Relaxed point defects in MgCdSe2 (P-4m2)

Each is one defect in a periodic cell, named by the atoms that it adds and removes. Nearby atoms may have rearranged, and its site needn't be the most stable one. Unless it was free, the lattice is the bulk crystal's, which may come from another functional.

Tl in place of one Mg atom (Cd12Mg11Se24Tl, charge +1), relaxed in r2SCAN+rVV10:
48
Lattice="-4.2623 -8.5247 -5.9813 4.2623 -8.5247 5.9813 -8.5247 4.2623 5.9813" pbc="T T T"
Cd -6.448 -6.398 -2.945
Se -2.133 -12.799 -1.419
Se -6.387 -8.527 -1.412
Se -2.126 -8.529 -1.405
Se -6.394 -4.253 -1.421
Se -2.141 -4.256 -1.418
Mg -4.258 -8.524 0.01
Mg -8.49 -4.259 0.037
Mg -4.27 -4.272 0.007
Se -4.251 -10.659 1.415
Se -0.016 -10.66 1.415
Se -8.524 -6.398 1.418
Se -4.269 -6.396 1.421
Se -0.019 -6.386 1.413
Se -8.524 -2.121 1.418
Se -4.266 -2.136 1.417
Se 0.004 -14.863 1.492
Se -0.003 -2.188 1.494
Cd -6.395 -10.584 2.934
Cd -2.136 -10.649 2.995
Cd -10.594 -6.388 3.03
Cd -6.389 -6.384 2.99
Cd -2.146 -6.396 2.986
Cd -10.591 -2.145 3.036
Cd -6.395 -2.137 2.991
Cd -2.2 -2.135 3.036
Se -6.322 -12.782 4.477
Se 2.07 -8.527 4.47
Se -6.39 -8.522 4.556
Se -2.123 -8.522 4.554
Se -6.396 -4.26 4.556
Se -2.127 -4.275 4.561
Se -6.39 0.002 4.556
Mg -8.519 -8.498 5.947
Mg -8.524 -0.023 5.946
Mg -4.253 -8.526 5.965
Mg -0.025 -8.532 6.004
Mg -8.512 -4.261 5.987
Mg -4.264 -4.265 5.964
Mg -0.005 -4.258 5.979
Mg -4.261 0.003 5.975
Se -4.262 -6.395 7.383
Se 0.014 -6.394 7.391
Se -4.263 -2.134 7.382
Cd -6.393 -6.461 8.911
Cd -2.135 -6.455 8.92
Cd -6.394 -2.069 8.909
Tl -4.259 -4.264 11.944

Tl in place of one Mg atom (Cd24Mg23Se48Tl, charge -1), relaxed in r2SCAN+rVV10:
96
Lattice="8.5247 0 -11.9627 4.2623 12.787 -5.9813 8.5247 4.2623 11.9627" pbc="T T T"
Se 10.66 12.804 -13.405
Se 14.91 12.806 -13.428
Se 10.636 8.46 -13.313
Mg 8.547 12.79 -11.963
Mg 12.793 12.804 -11.987
Mg 12.791 8.509 -11.942
Se 8.59 10.646 -10.603
Se 12.789 10.668 -10.562
Se 12.773 6.367 -10.528
Se 8.534 6.511 -10.503
Se 17.101 14.918 -10.513
Se 8.441 2.614 -10.306
Cd 6.399 6.399 -8.977
Cd 10.659 10.669 -8.97
Cd 14.907 10.676 -8.985
Cd 10.611 2.242 -8.923
Cd 10.655 6.413 -8.937
Se 6.783 12.806 -7.798
Se 6.381 8.541 -7.418
Se 14.901 8.536 -7.424
Se 10.66 8.553 -7.371
Se 10.779 12.802 -7.411
Se 14.972 12.798 -7.407
Se 6.393 4.34 -7.346
Se 10.712 4.336 -7.305
Mg 8.599 12.796 -6.065
Mg 8.537 4.299 -5.956
Mg 12.799 8.516 -5.954
Mg 8.501 8.551 -5.982
Mg 12.865 12.793 -5.966
Mg 17.093 12.789 -5.968
Mg 12.84 4.285 -5.911
Tl 4.937 12.764 -5.475
Se 8.557 2.144 -4.567
Se 4.338 2.155 -4.634
Se 8.461 10.691 -4.573
Se 12.769 10.662 -4.56
Se 17.055 10.655 -4.559
Se 17.017 14.923 -4.554
Se 4.275 6.271 -4.529
Se 8.535 6.432 -4.531
Se 12.855 6.411 -4.495
Se 12.762 14.923 -4.548
Se 4.161 10.146 -4.288
Cd 6.411 2.139 -3.002
Cd 10.686 2.148 -2.995
Cd 2.151 6.407 -2.991
Cd 6.397 6.397 -2.966
Cd 10.683 6.391 -2.984
Cd 10.601 10.651 -3.026
Cd 14.907 10.652 -3.01
Cd 14.891 14.932 -2.986
Cd 14.98 6.297 -2.872
Cd 6.347 10.585 -2.942
Cd 19.081 14.87 -2.905
Se 10.625 12.783 -1.45
Se 2.126 4.261 -1.441
Se 6.405 4.251 -1.405
Se 10.702 4.266 -1.405
Se 10.673 8.537 -1.426
Se 14.927 8.538 -1.439
Se 14.888 12.786 -1.441
Se 15.105 4.249 -1.269
Se 6.435 8.474 -1.339
Mg 4.249 4.243 -0.01
Mg 8.554 4.252 -0.006
Mg 12.891 4.256 -0.023
Mg 8.57 8.504 0.032
Mg 12.812 8.522 -0.006
Mg 17.049 8.698 -0.02
Mg 8.502 12.811 -0.015
Mg 12.752 12.774 -0.025
Mg 17.02 12.807 -0.021
Se 4.201 2.111 1.41
Se 8.523 6.368 1.439
Se 12.766 6.389 1.412
Se 8.51 10.666 1.398
Se 12.788 10.651 1.411
Se 12.75 14.896 1.398
Cd 14.934 14.861 2.877
Cd 6.332 2.134 2.965
Cd 6.378 6.384 2.993
Cd 10.652 6.378 2.996
Cd 10.641 10.666 2.954
Cd 14.838 6.466 3.054
Cd 10.692 15.004 3.085
Se 10.63 8.533 4.531
Se 10.663 12.774 4.536
Se 6.399 4.253 4.558
Se 10.664 4.262 4.577
Mg 12.771 8.513 5.936
Mg 8.529 4.253 5.986
Mg 8.505 8.535 5.964
Mg 12.78 12.619 5.964
Se 8.49 6.405 7.374
Cd 10.681 6.483 8.838

Tl in place of one Mg atom (Cd24Mg23Se48Tl, atomic moments summing to 0.7 μB), relaxed in r2SCAN+rVV10:
96
Lattice="8.5247 0 -11.9627 4.2623 12.787 -5.9813 8.5247 4.2623 11.9627" pbc="T T T"
Cd 10.614 10.628 -14.886
Se 10.66 8.483 -13.353
Se 10.661 12.788 -13.381
Se 14.928 12.785 -13.372
Mg 8.537 4.305 -11.964
Mg 8.532 12.784 -11.968
Mg 12.792 12.786 -11.958
Mg 12.798 8.512 -11.944
Se 8.566 10.637 -10.583
Se 17.025 14.896 -10.572
Se 8.524 6.416 -10.526
Se 12.784 6.379 -10.528
Se 12.798 10.654 -10.539
Se 8.534 2.317 -10.387
Cd 6.399 6.403 -8.969
Cd 10.652 6.405 -8.965
Cd 10.664 10.667 -8.975
Cd 14.928 10.659 -8.972
Cd 14.913 14.913 -8.977
Cd 10.705 2.162 -8.901
Se 6.63 12.789 -7.576
Se 6.391 4.297 -7.383
Se 10.672 4.304 -7.36
Se 6.396 8.541 -7.408
Se 10.645 8.544 -7.411
Se 14.919 8.527 -7.41
Se 10.721 12.79 -7.405
Se 14.951 12.789 -7.405
Mg 8.524 4.277 -5.968
Mg 12.804 4.273 -5.963
Mg 4.28 8.47 -5.973
Mg 8.523 8.542 -5.979
Mg 12.78 8.547 -6.003
Tl 4.288 12.77 -5.998
Mg 8.603 12.791 -5.971
Mg 12.829 12.785 -5.972
Mg 17.076 12.783 -5.976
Se 4.3 2.144 -4.602
Se 8.522 2.134 -4.563
Se 8.513 6.413 -4.552
Se 12.758 6.427 -4.584
Se 17.059 10.648 -4.559
Se 12.799 10.655 -4.551
Se 4.263 6.358 -4.538
Se 8.524 10.665 -4.544
Se 12.793 14.912 -4.548
Se 17.059 14.911 -4.547
Se 4.271 10.451 -4.387
Cd 6.396 2.13 -2.989
Cd 2.134 6.384 -2.986
Cd 6.391 6.391 -2.975
Cd 10.648 6.397 -2.99
Cd 14.895 6.433 -3.041
Cd 10.666 10.647 -2.987
Cd 14.931 10.643 -2.99
Cd 10.665 14.915 -2.981
Cd 14.923 14.912 -2.985
Cd 6.447 10.626 -2.916
Se 14.706 4.255 -1.577
Se 2.131 4.245 -1.431
Se 6.376 4.255 -1.419
Se 10.601 4.26 -1.431
Se 6.427 8.49 -1.366
Se 10.674 8.52 -1.415
Se 14.935 8.513 -1.423
Se 10.667 12.779 -1.422
Se 14.924 12.777 -1.429
Mg 12.714 4.246 0.004
Mg 4.251 4.253 0.005
Mg 8.496 4.254 0.011
Mg 8.56 8.507 0.032
Mg 12.807 8.505 0.004
Mg 8.537 12.762 -0.004
Mg 12.799 12.767 -0.005
Mg 17.05 12.768 -0.009
Se 4.262 2.127 1.438
Se 8.532 6.375 1.443
Se 12.797 6.377 1.427
Se 8.543 10.648 1.437
Se 12.798 10.64 1.423
Se 12.796 14.902 1.411
Cd 10.639 14.864 2.935
Cd 14.955 14.873 2.926
Cd 6.393 6.39 2.996
Cd 10.668 6.384 2.994
Cd 14.88 6.419 3.041
Cd 10.676 10.656 2.999
Se 6.399 4.26 4.565
Se 10.663 4.255 4.563
Se 10.659 8.519 4.551
Se 10.679 12.789 4.561
Mg 8.531 4.255 5.981
Mg 8.528 8.526 5.969
Mg 12.785 8.535 5.969
Se 8.524 6.395 7.392
Cd 10.687 6.437 8.898

Cu in place of one Cd atom (Cd23CuMg24Se48, charge -1), relaxed in r2SCAN+rVV10:
96
Lattice="8.5247 0 -11.9627 4.2623 12.787 -5.9813 8.5247 4.2623 11.9627" pbc="T T T"
Cd 10.667 10.668 -14.946
Se 14.915 12.948 -13.492
Se 10.652 8.529 -13.386
Se 10.656 12.801 -13.388
Mg 8.524 8.518 -11.954
Mg 12.791 8.524 -11.961
Mg 12.845 12.812 -12.028
Mg 8.55 0.059 -11.899
Mg 8.554 4.2 -11.897
Se 12.779 10.679 -10.559
Se 8.526 6.391 -10.54
Se 12.774 6.397 -10.541
Se 8.518 10.66 -10.541
Se 17.055 14.918 -10.541
Se 8.695 2.129 -10.432
Cd 6.504 2.139 -9.019
Cu 10.659 2.122 -8.971
Cd 6.399 6.397 -8.972
Cd 6.389 10.676 -8.965
Cd 10.656 10.66 -8.971
Cd 14.909 10.661 -8.992
Cd 10.65 6.293 -8.922
Se 10.653 4.098 -7.513
Se 6.394 4.265 -7.409
Se 6.389 8.534 -7.409
Se 10.655 8.512 -7.425
Se 14.919 8.529 -7.415
Se 6.394 12.787 -7.404
Se 10.634 12.788 -7.392
Se 14.914 12.789 -7.407
Mg 12.726 4.236 -6.051
Mg 4.272 0.004 -5.988
Mg 8.583 4.244 -6.047
Mg 4.274 4.265 -5.987
Mg 4.261 8.536 -5.977
Mg 8.528 8.526 -5.984
Mg 12.779 8.512 -5.99
Mg 12.776 12.786 -5.982
Mg 17.047 12.785 -5.979
Mg 8.505 12.843 -5.921
Se 4.259 2.134 -4.559
Se 8.512 2.134 -4.561
Se 4.26 6.396 -4.558
Se 8.522 6.373 -4.575
Se 12.789 6.365 -4.578
Se 12.792 10.646 -4.555
Se 4.265 10.657 -4.556
Se 8.514 10.651 -4.561
Se 17.056 10.651 -4.552
Se 17.046 14.915 -4.551
Se 12.762 14.914 -4.546
Cd 2.133 2.131 -2.979
Cd 6.399 2.131 -2.99
Cd 10.652 2.134 -3.011
Cd 2.139 6.382 -2.973
Cd 6.398 6.388 -2.986
Cd 10.654 6.388 -3.007
Cd 14.913 6.385 -2.992
Cd 14.923 10.641 -2.976
Cd 10.64 10.665 -2.994
Cd 14.901 14.917 -2.994
Cd 6.39 10.75 -2.941
Se 2.135 4.265 -1.422
Se 6.374 4.26 -1.408
Se 10.662 4.261 -1.421
Se 14.944 4.266 -1.406
Se 6.393 8.537 -1.44
Se 10.664 8.52 -1.427
Se 14.948 8.512 -1.408
Se 10.655 12.794 -1.428
Se 14.915 12.787 -1.422
Mg 8.464 12.812 -0.07
Mg 8.519 4.254 -0.001
Mg 12.802 4.267 0.004
Mg 8.52 8.531 -0.008
Mg 12.802 8.517 0.001
Mg 12.774 12.793 -0.004
Mg 4.245 4.204 0.064
Se 8.529 6.395 1.423
Se 12.814 6.393 1.437
Se 8.517 10.681 1.399
Se 12.784 10.659 1.42
Se 12.786 14.922 1.426
Se 4.096 2.13 1.523
Cd 6.286 2.129 2.937
Cd 6.379 6.38 2.985
Cd 10.673 6.395 2.983
Cd 10.641 10.67 2.976
Cd 10.644 14.936 2.987
Se 10.659 8.536 4.549
Se 6.393 4.255 4.552
Se 10.655 4.264 4.556
Se 10.651 12.795 4.554
Mg 8.514 4.261 5.972
Mg 8.527 8.523 5.976
Se 8.527 6.393 7.402

Ge in place of one Se atom (Cd12GeMg12Se23, charge -2), relaxed in r2SCAN+rVV10:
48
Lattice="-4.2623 -8.5247 -5.9813 4.2623 -8.5247 5.9813 -8.5247 4.2623 5.9813" pbc="T T T"
Cd -6.086 -6.379 -3.124
Cd -2.446 -6.395 -3.149
Cd -2.161 -10.563 -2.977
Se -2.165 -12.714 -1.462
Se -6.409 -8.495 -1.352
Se -2.108 -8.478 -1.381
Se -6.417 -4.277 -1.363
Se -2.096 -4.309 -1.393
Mg -4.239 -12.826 0.039
Mg -8.526 -8.516 0.041
Mg -4.247 -8.548 0.006
Mg 0.008 -4.309 0.01
Mg -8.551 -4.203 0.026
Mg -4.242 -4.225 -0.031
Mg -0.01 -0.083 0.001
Ge -0.014 -14.922 1.132
Se -0.042 -10.57 1.404
Se -8.538 -6.36 1.434
Se -4.219 -6.37 1.396
Se -0.006 -2.218 1.434
Se -4.204 -2.116 1.436
Se -4.284 -10.673 1.456
Se 0.034 -6.395 1.478
Se -8.527 -2.11 1.481
Cd -6.359 -6.345 2.935
Cd -6.371 -2.107 2.945
Cd 2.067 -10.77 2.967
Cd -2.135 -10.716 3.02
Cd -2.125 -6.396 3.014
Cd -2.092 -2.066 3.046
Cd -6.42 -10.674 3.062
Cd 2.159 -6.404 3.094
Se -6.377 -12.87 4.518
Se 2.11 -8.625 4.499
Se -6.364 -8.451 4.495
Se -2.129 -8.538 4.567
Se -2.126 -4.256 4.584
Se -6.369 -4.234 4.55
Se -6.381 -0.013 4.577
Mg -4.278 -8.565 5.984
Mg -8.526 -8.454 5.973
Mg 0.031 -8.508 5.981
Mg -4.259 -4.274 6.003
Mg -8.51 -4.207 5.976
Se -4.301 -6.421 7.39
Se 0.015 -6.422 7.426
Se -4.277 -2.142 7.433
Cd -2.12 -6.442 8.908

Ge in place of one Se atom (Cd12GeMg12Se23, charge +2), loosely relaxed in r2SCAN+rVV10:
48
Lattice="-4.2623 -8.5247 -5.9813 4.2623 -8.5247 5.9813 -8.5247 4.2623 5.9813" pbc="T T T"
Cd -2.152 -10.405 -2.871
Cd -6.854 -6.505 -2.769
Cd -2.626 -5.689 -2.808
Se -2.208 -8.141 -1.517
Se -6.228 -4.343 -1.5
Se -2.098 -12.628 -1.362
Se -6.438 -8.61 -1.374
Se -2.157 -3.886 -1.081
Mg -8.409 -4.489 -0.139
Mg -4.274 -12.717 -0.016
Mg -4.252 -8.472 -0.019
Mg -0.166 -8.335 0.038
Mg -0.046 -12.362 0.058
Mg -4.311 -4.294 0.218
Mg 0.06 -4.153 0.163
Se -8.678 -2.348 1.25
Se -4.253 -10.6 1.406
Se -8.616 -6.513 1.443
Se 0.006 -6.284 1.538
Se -4.482 -2.134 1.543
Se 0.009 -1.982 1.524
Se -0.016 -10.408 1.568
Se -4.302 -6.468 1.574
Cd -6.416 -10.896 2.858
Cd -2.235 -2.167 2.944
Cd -2.205 -10.645 3.035
Cd -6.507 -6.392 2.951
Cd 2.171 -10.469 3.07
Cd -2.116 -6.381 3.091
Cd 2.145 -6.273 3.082
Cd -6.59 -2.273 3.145
Se -6.131 -13.131 4.232
Se -6.473 -0.072 4.545
Se -2.086 -8.548 4.604
Se -6.535 -4.417 4.649
Se -2.174 -4.231 4.599
Se 2.315 -8.377 4.668
Se -6.522 -8.961 4.794
Mg -8.176 4.053 5.714
Mg 0.102 -8.673 5.938
Mg -4.209 -8.639 5.965
Mg -4.319 -4.35 5.981
Mg -4.338 -0.129 5.994
Ge -6.912 -10.727 6.714
Se 0.077 -6.455 7.202
Se -4.364 -6.523 7.348
Se -4.336 -2.233 7.415
Cd -2.11 -6.717 8.668

Ge in place of one Se atom (Cd12GeMg12Se23, charge +4), loosely relaxed in r2SCAN+rVV10:
48
Lattice="-4.2623 -8.5247 -5.9813 4.2623 -8.5247 5.9813 -8.5247 4.2623 5.9813" pbc="T T T"
Cd -2.386 -10.671 -3.226
Cd -6.822 -6.503 -2.668
Se -2.144 -4.296 -1.41
Se -1.922 -12.716 -1.318
Se -1.96 -8.782 -1.3
Se -6.362 -8.627 -1.311
Se -6.379 -4.344 -1.348
Mg -4.242 -4.34 0.047
Mg 0.004 -4.269 0.021
Mg -4.217 -12.785 0.085
Mg -4.208 -8.662 0.055
Mg -8.504 -4.376 0.11
Ge -0.013 -13.223 0.338
Mg 0.08 -8.381 0.362
Se -0.032 -10.857 1.346
Se -3.98 -6.501 1.374
Se -8.59 -2.209 1.43
Se -0.253 -2.127 1.429
Se -4.296 -10.707 1.527
Se -4.362 -2.26 1.501
Se -8.481 -6.494 1.644
Se 0.052 -6.256 1.618
Cd -6.027 -6.432 2.831
Cd -6.46 -10.745 3.024
Cd -2.194 -10.761 3.055
Cd -6.468 -2.179 3.059
Cd -2.333 -2.23 3.124
Cd -2.048 -6.453 3.208
Cd -10.192 -2.261 3.412
Se 2.003 -8.623 4.476
Mg -8.481 -6.46 4.471
Se -6.316 -12.878 4.575
Se -2.18 -8.657 4.609
Se -6.614 -8.518 4.639
Se -6.521 -4.443 4.607
Se -6.374 -0.032 4.606
Se -2.103 -4.307 4.685
Mg -0.049 -8.695 6.032
Mg -4.319 -8.584 6.018
Mg -4.283 -4.362 6.018
Mg -4.266 -0.1 6.075
Se 0.083 -6.482 7.322
Se -4.227 -6.479 7.415
Se -4.279 -2.234 7.434
Cd -6.363 -6.512 8.887
Cd -2.055 -6.487 8.911
Cd -6.29 -2.136 9.069
Mg -4.308 -4.733 11.531

Ge in place of one Se atom (Cd12GeMg12Se23, charge +1, atomic moments summing to 0.5 μB), relaxed in r2SCAN+rVV10:
48
Lattice="-4.2623 -8.5247 -5.9813 4.2623 -8.5247 5.9813 -8.5247 4.2623 5.9813" pbc="T T T"
Se -6.303 -8.245 -1.691
Se -6.334 -4.277 -1.525
Se -2.046 -4.344 -1.491
Se -2.373 -12.729 -1.43
Se -2.136 -8.601 -1.337
Mg -8.35 -8.525 -0.135
Mg -4.357 -8.484 -0.05
Mg -8.445 -4.389 -0.086
Mg -4.197 -4.259 -0.104
Mg -0.048 -8.494 0.101
Mg -0.555 -12.521 0.255
Ge 0.582 -14.936 1.146
Se -4.19 -2.137 1.339
Se -8.522 -6.479 1.422
Se -4.212 -6.359 1.401
Se 0.022 -2.2 1.408
Se -4.416 -10.53 1.521
Se -0.038 -6.377 1.503
Se -8.261 -2.341 1.457
Se -0.108 -10.499 1.641
Cd -1.812 -14.583 2.464
Cd -6.376 -5.951 2.729
Cd 2.128 -10.663 3.046
Cd -10.661 -6.37 2.977
Cd 2.126 -6.357 3.016
Cd -10.353 -2.302 3.042
Cd -2.109 -1.991 2.962
Cd -6.53 -10.752 3.111
Cd -2.299 -10.524 3.135
Cd -2.153 -6.313 3.091
Cd -6.174 -2.2 3.061
Se -6.294 -12.988 4.467
Se -2.248 -4.119 4.548
Se 2.139 -8.495 4.578
Se -6.317 -0.076 4.584
Se -2.318 -8.418 4.687
Se -6.408 -4.31 4.695
Se -6.868 -9.173 5.358
Mg -8.437 4.002 5.8
Mg -0.056 -8.498 5.944
Mg -0.196 -4.147 6.04
Mg -8.478 -0.065 5.979
Mg -4.257 -4.269 6.089
Mg -4.39 -8.669 6.213
Se 0.036 -6.348 7.318
Se -4.293 -6.437 7.446
Se -4.276 -2.065 7.416
Cd -2.06 -6.585 8.876

Ge in place of one Se atom (Cd12GeMg12Se23, charge +3, atomic moments summing to 0.5 μB), relaxed in r2SCAN+rVV10:
48
Lattice="-4.2623 -8.5247 -5.9813 4.2623 -8.5247 5.9813 -8.5247 4.2623 5.9813" pbc="T T T"
Cd -2.205 -10.575 -2.977
Cd -6.858 -6.448 -2.711
Cd -2.142 -6.157 -2.634
Se -2.189 -12.728 -1.434
Se -6.435 -8.602 -1.397
Se -2.191 -8.447 -1.422
Se -6.317 -4.285 -1.431
Se -2.134 -4.017 -1.269
Mg -4.301 -12.717 -0.001
Mg -4.31 -8.51 0.012
Mg -8.446 -4.416 -0.038
Mg -0.118 -8.404 0.092
Mg -4.263 -4.301 0.098
Mg 0.022 -4.185 0.104
Se -4.276 -10.62 1.429
Se -8.628 -2.248 1.375
Se -0.05 -10.502 1.547
Se -8.59 -6.488 1.453
Se -4.224 -6.44 1.493
Se -0.033 -6.303 1.48
Se -4.423 -2.164 1.472
Se -0.058 -2.037 1.483
Cd -6.412 -6.151 2.793
Cd -6.436 -10.823 2.857
Cd -2.225 -10.645 3.038
Cd 2.136 -10.521 3.005
Cd 2.101 -6.348 3
Cd -2.252 -2.174 2.961
Cd -2.102 -6.373 3.094
Cd -6.368 -2.216 3.215
Se -6.229 -12.974 4.397
Se -2.105 -8.537 4.588
Se 2.181 -8.426 4.612
Se -2.17 -4.232 4.591
Se -6.438 -0.008 4.574
Se -6.496 -4.384 4.67
Se -6.465 -8.915 4.851
Mg -8.625 -7.929 5.744
Mg 0.029 -8.612 5.981
Mg -4.153 -8.537 6.033
Mg -4.279 -4.317 5.994
Mg -4.302 -0.095 6.002
Ge -6.826 -10.666 6.629
Se 0.058 -6.411 7.271
Se -4.307 -6.437 7.406
Se -4.333 -2.199 7.412
Cd -2.089 -6.586 8.781
Mg -4.126 -4.563 11.668

P in place of one Se atom (Cd12Mg12PSe23, charge +1), relaxed in r2SCAN+rVV10:
48
Lattice="-4.2623 -8.5247 -5.9813 4.2623 -8.5247 5.9813 -8.5247 4.2623 5.9813" pbc="T T T"
Cd -6.208 -6.211 -3.275
Cd -2.14 -10.59 -3.004
Se -6.284 -8.36 -1.637
Se -6.29 -4.257 -1.51
Se -2.02 -4.312 -1.48
Se -2.325 -12.707 -1.439
Se -2.146 -8.514 -1.398
Mg -8.361 -8.544 -0.098
Mg -8.44 -4.366 -0.081
Mg -4.142 -4.251 -0.084
Mg -4.406 -12.666 0.042
Mg -4.298 -8.502 -0.027
Mg -0.067 -8.449 0.057
Mg -0.523 -12.558 0.277
P 0.464 -14.852 1.041
Se -8.514 -6.474 1.415
Se -4.191 -6.365 1.404
Se -4.224 -2.144 1.37
Se 0.044 -2.104 1.368
Se -4.403 -10.548 1.533
Se -0.032 -6.339 1.485
Se -8.348 -2.37 1.522
Se -0.083 -10.485 1.586
Cd -6.366 -5.923 2.697
Cd -10.622 -2.194 2.917
Cd -2.084 -2.07 2.911
Cd 2.145 -10.66 3.035
Cd 2.111 -6.364 3.027
Cd -6.527 -10.823 3.11
Cd -2.254 -10.523 3.092
Cd -2.13 -6.339 3.096
Cd -6.235 -2.21 3.082
Se -6.293 -13.024 4.488
Se 2.133 -8.509 4.558
Se -2.217 -4.147 4.558
Se -6.295 -0.068 4.579
Se -2.311 -8.45 4.688
Se -6.396 -4.332 4.701
Se -6.865 -9.28 5.4
Mg -0.039 -8.534 5.93
Mg -8.456 0.001 5.976
Mg -4.244 -4.276 6.082
Mg -4.358 -8.714 6.256
Se 0.079 -6.361 7.296
Se -4.273 -6.451 7.427
Se -4.276 -2.088 7.43
Cd -2.046 -6.582 8.862
Mg -4.18 -4.293 11.84

P in place of one Se atom (Cd12Mg12PSe23, charge +3), relaxed in r2SCAN+rVV10:
48
Lattice="-4.2623 -8.5247 -5.9813 4.2623 -8.5247 5.9813 -8.5247 4.2623 5.9813" pbc="T T T"
Cd -2.165 -10.681 -2.899
Cd -6.921 -6.358 -2.661
Cd -1.843 -6.287 -2.323
Se -6.435 -8.551 -1.409
Se -2.057 -12.781 -1.326
Se -2.16 -8.577 -1.285
Se -6.414 -4.212 -1.317
Se -2.117 -4.028 -1.255
Mg -8.667 -4.401 -0.114
Mg -4.251 -12.748 -0.039
Mg -4.343 -8.515 0.049
Mg -0.034 -12.404 0.138
Mg -4.265 -4.305 0.082
Mg -0.068 -8.415 0.185
Mg 0.027 -4.089 0.166
Se -9.272 -2.217 1.257
Se -4.237 -10.655 1.399
Se -8.638 -6.451 1.409
Se -4.198 -6.429 1.499
Se 0.003 -6.257 1.508
Se -4.343 -2.158 1.457
Se 0.056 -1.891 1.466
Se -0.004 -10.468 1.661
Cd -6.448 -11.015 2.699
Cd -6.447 -6.051 2.657
Cd -2.122 -2.118 2.922
Cd -2.23 -10.617 3.066
Cd -2.073 -6.38 3.122
Cd 2.144 -6.37 3.057
Cd -6.016 -2.217 3.406
Se -6.298 -13.119 4.228
Se -6.638 -9.058 4.604
Se -2.137 -4.193 4.562
Se -6.46 0.004 4.574
Se -2.171 -8.534 4.65
Se 2.249 -8.44 4.669
Se -6.506 -4.421 4.652
Mg -8.242 -12.723 5.781
Mg -4.379 -8.562 5.87
Mg 0.046 -8.601 5.949
Mg -4.262 -4.362 5.951
Mg -4.298 -0.072 5.996
P -7.181 -10.355 6.469
Se -4.368 -6.51 7.303
Se 0.073 -6.425 7.259
Se -4.385 -2.227 7.324
Cd -2.141 -6.702 8.648
Cd -6.299 -6.233 9.035

P in place of one Se atom (Cd12Mg12PSe23, atomic moments summing to 0.5 μB), loosely relaxed in r2SCAN+rVV10:
48
Lattice="-4.2623 -8.5247 -5.9813 4.2623 -8.5247 5.9813 -8.5247 4.2623 5.9813" pbc="T T T"
Cd -2.143 -10.625 -2.987
Cd -6.282 -6.398 -3.046
Cd -2.24 -6.412 -3.048
Se -2.157 -12.784 -1.449
Se -6.399 -8.509 -1.414
Se -2.114 -8.513 -1.404
Se -6.397 -4.277 -1.421
Se -2.12 -4.28 -1.418
Mg -8.52 -8.518 0.01
Mg -4.26 -8.523 -0.004
Mg -8.515 -4.252 0.015
Mg -4.26 -4.257 -0.007
Mg 0.003 -4.246 0.01
Se -4.249 -10.659 1.412
Se 0.002 -10.731 1.409
Se -8.533 -6.388 1.433
Se -4.262 -6.389 1.418
Se -0.007 -6.398 1.418
Se -8.529 -2.132 1.449
Se -4.261 -2.129 1.426
Se -0.007 -2.063 1.409
P -0.001 -14.891 1.469
Cd -6.374 -10.656 2.978
Cd -2.126 -10.674 2.993
Cd -6.391 -6.378 2.981
Cd -2.137 -6.395 2.991
Cd -6.396 -2.129 2.993
Cd -2.131 -2.11 3
Se -6.365 -8.522 4.539
Se 2.115 -8.531 4.543
Se -6.375 -12.782 4.552
Se -2.124 -8.533 4.554
Se -6.383 -4.262 4.569
Se -2.124 -4.258 4.553
Se -6.392 0 4.575
Mg -8.522 -12.716 5.924
Mg -8.524 -8.593 5.898
Mg -4.249 -8.544 5.991
Mg -0.004 -8.514 5.996
Mg -8.51 -4.286 5.991
Mg -4.249 -4.262 5.984
Mg -0.004 -4.281 5.994
Se -4.258 -6.398 7.403
Se 0.006 -6.396 7.43
Se -4.257 -2.132 7.407
Cd -6.392 -6.425 8.967
Cd -2.128 -6.407 8.972
Cd -6.399 -2.134 8.959

P in place of one Se atom (Cd12Mg12PSe23, charge +2, atomic moments summing to 0.5 μB), relaxed in r2SCAN+rVV10:
48
Lattice="-4.2623 -8.5247 -5.9813 4.2623 -8.5247 5.9813 -8.5247 4.2623 5.9813" pbc="T T T"
Cd -2.181 -10.534 -2.958
Cd -6.884 -6.407 -2.704
Se -2.201 -8.367 -1.478
Se -2.212 -12.706 -1.435
Se -6.397 -8.578 -1.423
Se -6.327 -4.252 -1.418
Se -2.071 -4.173 -1.396
Mg -4.312 -12.701 0.016
Mg -4.279 -8.482 -0.002
Mg -0.124 -8.382 0.019
Mg -8.492 -4.334 -0.01
Mg -4.182 -4.298 0.008
Mg -0.268 -12.42 0.083
Se -8.58 -6.467 1.433
Se -4.288 -2.182 1.429
Se 0.017 -2.003 1.402
Se -4.291 -10.586 1.455
Se -0.05 -10.447 1.544
Se -4.215 -6.402 1.475
Se -0.03 -6.293 1.466
Se -8.376 -2.296 1.524
Cd -6.421 -5.967 2.712
Cd -6.433 -10.926 2.919
Cd -2.128 -2.149 2.913
Cd 2.143 -10.575 3.03
Cd 2.084 -6.364 3.027
Cd -10.594 -1.932 2.96
Cd -2.209 -10.597 3.055
Cd -2.098 -6.353 3.09
Cd -6.291 -2.231 3.145
Se -6.239 -13.054 4.419
Se -2.191 -8.501 4.624
Se 2.148 -8.468 4.593
Se -2.158 -4.198 4.581
Se -6.352 -0.059 4.592
Se -6.438 -4.365 4.704
Se -6.617 -9.237 5.11
Mg 0.001 -8.611 5.961
Mg -4.245 -4.312 6.021
Mg -4.236 -0.097 6.019
Mg -8.471 0.086 6.022
Mg -4.201 -8.667 6.165
P -7.659 -10.506 6.705
Se 0.029 -6.41 7.275
Se -4.315 -6.464 7.389
Se -4.315 -2.194 7.45
Cd -2.124 -6.633 8.817
Mg -4.126 -4.297 11.74
